Relaxed structures: P-43m Cu3VS4(110) on P42/nmc ZrO2(001)

2 cells of Cu3VS4(110) on 6 of ZrO2(001), with [1-10] along [100]; the film is strained by +1.0% and −4.8% in the plane and +2.4% along its normal. The learned potential PET-MAD placed the film on the substrate, for up to three pairs of terminations. DFT then relaxed up to 6 Å on each side of the interface, with the rest of the substrate held and the rest of the film rigid, and the same atoms of each slab alone.

The interface (36 Cu, 84 O, 48 S, 12 V and 42 Zr atoms), relaxed in r2SCAN+rVV10:
222
Lattice="7.1917 0 0 0 10.7875 0 0 0 56" pbc="T T F"
O 1.779 0.008 6.743
O 5.375 0.008 6.743
O 1.779 3.604 6.743
O 5.375 3.604 6.743
O 1.779 7.199 6.743
O 5.375 7.199 6.743
Zr 1.781 1.804 7.691
Zr 5.377 1.804 7.691
Zr 1.781 5.4 7.691
Zr 5.377 5.4 7.691
Zr 1.781 8.995 7.691
Zr 5.377 8.995 7.691
O 3.58 1.808 8.629
O 7.176 1.808 8.629
O 3.58 5.404 8.629
O 7.176 5.404 8.629
O 3.58 9 8.629
O 7.176 9 8.629
O 1.781 0.009 9.361
O 5.377 0.009 9.361
O 1.781 3.605 9.361
O 5.377 3.605 9.361
O 1.781 7.201 9.361
O 5.377 7.201 9.361
Zr 3.577 0.001 10.331
Zr 7.173 0.001 10.331
Zr 3.577 3.597 10.331
Zr 7.173 3.597 10.331
Zr 3.577 7.193 10.331
Zr 7.173 7.193 10.331
O 3.589 1.799 11.336
O 7.185 1.799 11.336
O 3.589 5.395 11.336
O 7.185 5.395 11.336
O 3.589 8.991 11.336
O 7.185 8.991 11.336
O 1.796 0 11.941
O 5.392 0 11.941
O 1.796 3.596 11.941
O 5.392 3.596 11.941
O 1.796 7.192 11.941
O 5.392 7.192 11.941
Zr 1.798 1.798 12.95
Zr 5.394 1.798 12.95
Zr 1.798 5.394 12.95
Zr 5.394 5.394 12.95
Zr 1.798 8.99 12.95
Zr 5.394 8.99 12.95
O 0 1.798 13.991
O 3.596 1.798 13.991
O 0 5.394 13.991
O 3.596 5.394 13.991
O 0 8.99 13.991
O 3.596 8.99 13.991
O 1.798 0 14.51
O 5.394 0 14.51
O 1.798 3.596 14.51
O 5.394 3.596 14.51
O 1.798 7.192 14.51
O 5.394 7.192 14.51
Zr 0 0 15.551
Zr 3.596 0 15.551
Zr 0 3.596 15.551
Zr 3.596 3.596 15.551
Zr 0 7.192 15.551
Zr 3.596 7.192 15.551
O 0 1.798 16.592
O 3.596 1.798 16.592
O 0 5.394 16.592
O 3.596 5.394 16.592
O 0 8.99 16.592
O 3.596 8.99 16.592
O 1.798 0 17.11
O 5.394 0 17.11
O 1.798 3.596 17.11
O 5.394 3.596 17.11
O 1.798 7.192 17.11
O 5.394 7.192 17.11
Zr 1.798 1.798 18.151
Zr 5.394 1.798 18.151
Zr 1.798 5.394 18.151
Zr 5.394 5.394 18.151
Zr 1.798 8.99 18.151
Zr 5.394 8.99 18.151
O 3.593 9.007 19.146
O 0.001 1.798 19.172
O 3.598 1.798 19.172
O 0.003 5.382 19.158
O 3.599 5.383 19.172
O 0 9.004 19.174
O 5.405 0.014 19.746
O 5.402 7.19 19.709
O 1.811 0.012 19.788
O 1.806 3.589 19.781
O 5.397 3.587 19.788
O 1.815 7.19 19.767
Zr 7.186 7.186 20.738
Zr 3.607 0.013 20.773
Zr 7.189 0 20.753
Zr 3.579 3.593 20.788
Zr 7.188 3.601 20.775
Zr 3.611 7.173 20.779
O 0.093 5.397 21.705
O 0.169 8.993 21.742
O 3.769 8.999 21.678
O 0.16 1.791 21.764
O 3.63 1.803 21.782
O 3.629 5.373 21.759
O 5.5 7.167 22.309
O 5.529 0.022 22.411
O 5.594 3.592 22.516
O 1.949 3.61 22.584
O 1.97 7.207 22.557
O 1.959 10.748 22.613
Zr 5.375 8.952 23.265
Zr 5.69 1.78 23.394
Zr 5.704 5.448 23.391
Zr 1.997 1.801 23.471
Zr 2.121 5.407 23.542
Zr 1.663 8.961 23.524
O 0.221 5.637 24.317
O 3.693 8.798 24.297
O 7.027 8.793 24.301
O 0.191 1.693 24.381
O 3.894 1.753 24.407
O 3.953 5.564 24.369
Cu 3.426 2.405 26.124
S 1.876 4.011 26.084
Cu 3.431 8.348 26.113
S 1.667 9.763 26.271
Cu 1.795 5.619 27.811
S 7.175 7.018 27.902
S 3.558 7.084 27.871
V 1.688 8.336 27.947
S 7.142 1.71 28.027
V 1.749 2.904 27.977
S 3.529 1.554 28.139
Cu 1.659 0.252 28.158
S 1.759 4.296 29.686
S 1.702 9.526 29.811
Cu 3.517 2.921 29.95
Cu 7.168 2.919 29.93
Cu 7.107 8.142 29.876
Cu 3.548 8.237 29.862
S 5.348 9.589 30.037
S 5.342 4.238 30.058
Cu 5.349 0.23 31.824
S 3.554 1.645 31.844
S 7.136 1.651 31.839
V 5.344 2.939 31.84
S 3.537 7.039 31.826
V 5.334 8.322 31.836
Cu 5.317 5.63 31.851
S 7.114 7.013 31.853
S 5.337 4.221 33.629
S 5.337 9.614 33.629
Cu 3.539 2.863 33.768
Cu 7.135 2.86 33.766
Cu 3.539 8.257 33.768
Cu 7.135 8.254 33.766
S 1.74 4.221 33.908
S 1.74 9.614 33.908
Cu 1.732 0.235 35.701
S 3.523 1.641 35.7
S 7.145 1.642 35.702
V 1.74 2.941 35.701
Cu 1.732 5.628 35.701
S 3.523 7.034 35.7
S 7.145 7.036 35.702
V 1.74 8.335 35.701
S 1.741 4.221 37.495
S 1.741 9.614 37.495
Cu 3.539 2.86 37.633
Cu 7.135 2.863 37.634
Cu 3.539 8.254 37.633
Cu 7.135 8.257 37.634
S 5.336 4.221 37.774
S 5.336 9.614 37.774
Cu 5.328 0.235 39.567
S 3.549 1.642 39.568
S 7.119 1.641 39.566
V 5.336 2.941 39.568
Cu 5.328 5.628 39.567
S 3.549 7.036 39.568
S 7.119 7.034 39.566
V 5.336 8.335 39.568
S 5.337 4.221 41.361
S 5.337 9.614 41.361
Cu 3.539 2.863 41.501
Cu 7.135 2.86 41.499
Cu 3.539 8.257 41.501
Cu 7.135 8.254 41.499
S 1.74 4.221 41.641
S 1.74 9.614 41.641
Cu 1.732 0.235 43.434
S 3.523 1.641 43.433
S 7.145 1.642 43.434
V 1.74 2.941 43.434
Cu 1.732 5.628 43.434
S 3.523 7.034 43.433
S 7.145 7.036 43.434
V 1.74 8.335 43.434
S 1.739 4.218 45.223
S 1.739 9.612 45.223
Cu 3.53 2.821 45.388
Cu 7.107 2.883 45.355
Cu 3.53 8.215 45.388
Cu 7.107 8.277 45.355
S 5.299 4.214 45.565
S 5.299 9.608 45.565
S 7.179 1.604 47.234
S 7.179 6.998 47.234
S 3.58 1.654 47.342
V 5.315 2.917 47.349
S 3.58 7.048 47.342
V 5.315 8.31 47.349
Cu 5.366 0.217 47.375
Cu 5.366 5.611 47.375
Cu 0.14 3.146 48.773
Cu 0.14 8.54 48.773
S 5.457 4.192 49.164
S 5.457 9.586 49.164

The strained slab of P-43m Cu3VS4(110) alone (36 Cu, 48 S and 12 V atoms), relaxed in r2SCAN+rVV10:
96
Lattice="7.1917 0 0 0 10.7875 0 0 0 38.4" pbc="T T F"
S 1.954 4.196 7.698
S 1.965 9.588 7.698
Cu 3.773 3.059 8.039
Cu 3.78 8.448 8.045
Cu 1.806 0.212 9.486
S 0.029 1.645 9.463
V 1.779 2.913 9.502
Cu 1.799 5.606 9.487
S 0.026 7.044 9.462
V 1.781 8.307 9.503
S 3.622 1.599 9.646
S 3.62 6.987 9.65
S 1.73 4.21 11.294
S 1.732 9.605 11.294
Cu 7.153 2.801 11.419
Cu 7.153 8.199 11.418
Cu 3.527 2.885 11.516
Cu 3.527 8.276 11.518
S 5.367 4.197 11.609
S 5.366 9.591 11.609
Cu 5.377 0.216 13.397
S 3.585 1.625 13.414
S 7.164 1.624 13.391
V 5.38 2.917 13.4
Cu 5.378 5.61 13.397
S 3.586 7.018 13.415
S 7.165 7.019 13.39
V 5.38 8.311 13.4
S 5.382 4.204 15.191
S 5.382 9.598 15.191
Cu 3.585 2.846 15.33
Cu 7.18 2.843 15.328
Cu 3.585 8.24 15.33
Cu 7.18 8.237 15.328
S 1.785 4.204 15.47
S 1.785 9.597 15.47
Cu 1.777 0.218 17.263
S 3.568 1.624 17.262
S 7.19 1.625 17.264
V 1.785 2.924 17.264
Cu 1.777 5.612 17.263
S 3.568 7.017 17.262
S 7.19 7.019 17.264
V 1.785 8.318 17.264
S 1.786 4.204 19.057
S 1.786 9.598 19.057
Cu 3.584 2.843 19.195
Cu 7.18 2.846 19.197
Cu 3.584 8.237 19.195
Cu 7.18 8.24 19.197
S 5.381 4.204 19.336
S 5.381 9.597 19.336
Cu 5.373 0.218 21.13
S 3.594 1.625 21.13
S 7.164 1.624 21.128
V 5.381 2.924 21.13
Cu 5.373 5.612 21.13
S 3.594 7.019 21.13
S 7.164 7.017 21.128
V 5.381 8.318 21.13
S 5.382 4.204 22.924
S 5.382 9.598 22.924
Cu 3.585 2.846 23.063
Cu 7.18 2.843 23.061
Cu 3.585 8.24 23.063
Cu 7.18 8.237 23.061
S 1.785 4.204 23.203
S 1.785 9.597 23.203
Cu 1.777 0.218 24.996
S 3.568 1.624 24.995
S 7.19 1.625 24.997
V 1.785 2.924 24.996
Cu 1.777 5.612 24.996
S 3.568 7.017 24.995
S 7.19 7.019 24.997
V 1.785 8.318 24.996
S 1.784 4.201 26.785
S 1.784 9.595 26.785
Cu 3.575 2.804 26.95
Cu 7.153 2.866 26.917
Cu 3.575 8.198 26.95
Cu 7.153 8.259 26.917
S 5.344 4.197 27.127
S 5.344 9.591 27.127
S 0.033 1.587 28.796
S 0.033 6.981 28.796
Cu 5.411 0.2 28.937
S 3.625 1.637 28.904
V 5.36 2.9 28.912
Cu 5.411 5.594 28.937
S 3.625 7.031 28.904
V 5.36 8.294 28.912
Cu 0.185 3.129 30.335
Cu 0.185 8.523 30.335
S 5.502 4.175 30.726
S 5.502 9.569 30.726
